Relaxed surfaces of Ta2N (P-31m)

Miller indices refer to the conventional cell with roughly a = 5.3 Å, c = 4.9 Å. A slab's termination, or an adsorbate's site, needn't be the most stable one. Unless it was free, the lattice is the bulk crystal's, which may come from another functional.

A (0001) slab (12 N and 24 Ta atoms), relaxed in RPBE:
36
Lattice="5.3397 0 0 0 9.2486 0 0 0 24.8571" pbc="T T F"
N 2.582 1.579 7.751
N 2.582 7.669 7.751
Ta 3.494 0 8.624
Ta 3.532 3.073 8.705
Ta 3.532 6.176 8.705
Ta 0.876 1.627 8.793
Ta 0.876 7.621 8.793
Ta 0.742 4.624 8.871
N 5.327 0 9.949
N 2.675 4.624 9.978
Ta 1.768 0 11.147
Ta 4.436 1.542 11.151
Ta 1.79 3.083 11.174
Ta 4.46 4.624 11.166
Ta 1.79 6.165 11.174
Ta 4.436 7.707 11.151
N 2.67 1.542 12.424
N 0 3.082 12.433
N 0 6.166 12.433
N 2.67 7.707 12.424
Ta 3.55 0 13.692
Ta 0.88 1.541 13.683
Ta 3.574 3.083 13.706
Ta 0.902 4.624 13.71
Ta 3.574 6.166 13.706
Ta 0.88 7.708 13.683
N 5.334 0 14.88
N 2.683 4.624 14.908
Ta 1.927 0 15.986
Ta 1.794 2.997 16.065
Ta 1.794 6.252 16.065
Ta 4.478 1.551 16.152
Ta 4.515 4.624 16.234
Ta 4.478 7.697 16.152
N 0.088 3.045 17.106
N 0.088 6.204 17.106

A (0001) slab with O added as an adsorbate (24 N, 1 O and 48 Ta atoms), relaxed in RPBE with the first 40 atoms held:
73
Lattice="5.3397 9.2486 0 -5.3397 9.2486 0 0 0 24.8571" pbc="T T F"
N -2.758 7.669 6.501
N 2.582 7.669 6.501
N -2.758 10.828 6.501
N 2.582 10.828 6.501
Ta -1.845 9.249 7.374
Ta 3.494 9.249 7.374
Ta 0.876 1.627 7.543
Ta -1.808 6.176 7.455
Ta 3.532 6.176 7.455
Ta 0.876 7.621 7.543
Ta 0.876 10.876 7.543
Ta -1.808 12.322 7.455
Ta 3.532 12.322 7.455
Ta 0.876 16.87 7.543
Ta 0.742 4.624 7.621
Ta 0.742 13.873 7.621
N -2.664 4.624 8.728
N -0.013 9.249 8.699
N 5.327 9.249 8.699
N -2.664 13.873 8.728
Ta -0.88 4.624 9.916
Ta -3.549 6.165 9.924
Ta 1.79 6.165 9.924
Ta -0.904 7.707 9.901
Ta 4.436 7.707 9.901
Ta -3.572 9.249 9.897
Ta 1.768 9.249 9.897
Ta -0.904 10.79 9.901
Ta 4.436 10.79 9.901
Ta -3.549 12.332 9.924
Ta 1.79 12.332 9.924
Ta -0.88 13.873 9.916
N 0 3.082 11.183
N 0 6.166 11.183
N -2.67 7.707 11.174
N 2.67 7.707 11.174
N -2.67 10.79 11.174
N 2.67 10.79 11.174
N 0 12.331 11.183
N 0 15.415 11.183
Ta 0.88 1.543 12.431
Ta -1.759 3.083 12.447
Ta -1.754 6.169 12.441
Ta 0.873 7.702 12.449
Ta 3.547 9.249 12.445
Ta 0.873 10.795 12.449
Ta -1.754 12.329 12.441
Ta -1.759 15.414 12.447
Ta 0.88 16.955 12.431
Ta 0.916 4.623 12.453
Ta -1.809 9.249 12.481
Ta 0.916 13.875 12.453
N 5.334 9.249 13.63
N -2.639 4.625 13.652
N -0.039 9.249 13.67
N -2.639 13.872 13.652
Ta 1.943 9.249 14.717
Ta 1.826 6.247 14.803
Ta -3.524 6.269 14.778
Ta -3.452 9.248 14.789
Ta -3.524 12.228 14.777
Ta 1.826 12.25 14.803
Ta -0.851 1.56 14.908
Ta -0.851 16.937 14.908
Ta -0.804 4.627 14.959
Ta -0.829 7.702 15.02
Ta -0.829 10.795 15.02
Ta -0.804 13.87 14.959
N 0.122 3.056 15.83
N 0.122 15.441 15.83
N 0.129 6.181 15.875
N 0.128 12.316 15.875
O -1.717 9.248 16.026

A (0001) slab with O added as an adsorbate (24 N, 1 O and 48 Ta atoms), relaxed in RPBE with the first 40 atoms held:
73
Lattice="5.3397 9.2486 0 -5.3397 9.2486 0 0 0 24.8571" pbc="T T F"
N -2.758 7.669 6.501
N 2.582 7.669 6.501
N -2.758 10.828 6.501
N 2.582 10.828 6.501
Ta -1.845 9.249 7.374
Ta 3.494 9.249 7.374
Ta 0.876 1.627 7.543
Ta -1.808 6.176 7.455
Ta 3.532 6.176 7.455
Ta 0.876 7.621 7.543
Ta 0.876 10.876 7.543
Ta -1.808 12.322 7.455
Ta 3.532 12.322 7.455
Ta 0.876 16.87 7.543
Ta 0.742 4.624 7.621
Ta 0.742 13.873 7.621
N -2.664 4.624 8.728
N -0.013 9.249 8.699
N 5.327 9.249 8.699
N -2.664 13.873 8.728
Ta -0.88 4.624 9.916
Ta -3.549 6.165 9.924
Ta 1.79 6.165 9.924
Ta -0.904 7.707 9.901
Ta 4.436 7.707 9.901
Ta -3.572 9.249 9.897
Ta 1.768 9.249 9.897
Ta -0.904 10.79 9.901
Ta 4.436 10.79 9.901
Ta -3.549 12.332 9.924
Ta 1.79 12.332 9.924
Ta -0.88 13.873 9.916
N 0 3.082 11.183
N 0 6.166 11.183
N -2.67 7.707 11.174
N 2.67 7.707 11.174
N -2.67 10.79 11.174
N 2.67 10.79 11.174
N 0 12.331 11.183
N 0 15.415 11.183
Ta -1.765 6.159 12.45
Ta 0.882 7.708 12.425
Ta -1.801 9.248 12.447
Ta 3.56 9.248 12.438
Ta 0.882 10.784 12.421
Ta 0.882 16.949 12.436
Ta 0.897 1.559 12.464
Ta -1.763 3.078 12.456
Ta 0.902 4.628 12.455
Ta -1.762 12.327 12.468
Ta 0.891 13.873 12.462
Ta -1.769 15.415 12.457
N 0.003 0.003 13.634
N -0.011 9.251 13.617
N -2.662 4.62 13.653
N -2.658 13.876 13.655
Ta 1.909 9.263 14.733
Ta -3.569 6.24 14.821
Ta 1.772 6.242 14.82
Ta -0.871 7.669 14.839
Ta -3.498 9.25 14.805
Ta 1.778 12.245 14.812
Ta -0.861 10.788 14.924
Ta 4.439 10.797 14.903
Ta -3.569 12.31 14.879
Ta -0.873 16.946 14.899
Ta -0.836 4.632 14.976
Ta -0.818 13.886 14.954
N 0.021 3.055 15.865
N 0.059 6.217 15.854
O -2.667 10.746 15.896
N 0.073 12.29 15.85
N 0.063 15.447 15.859
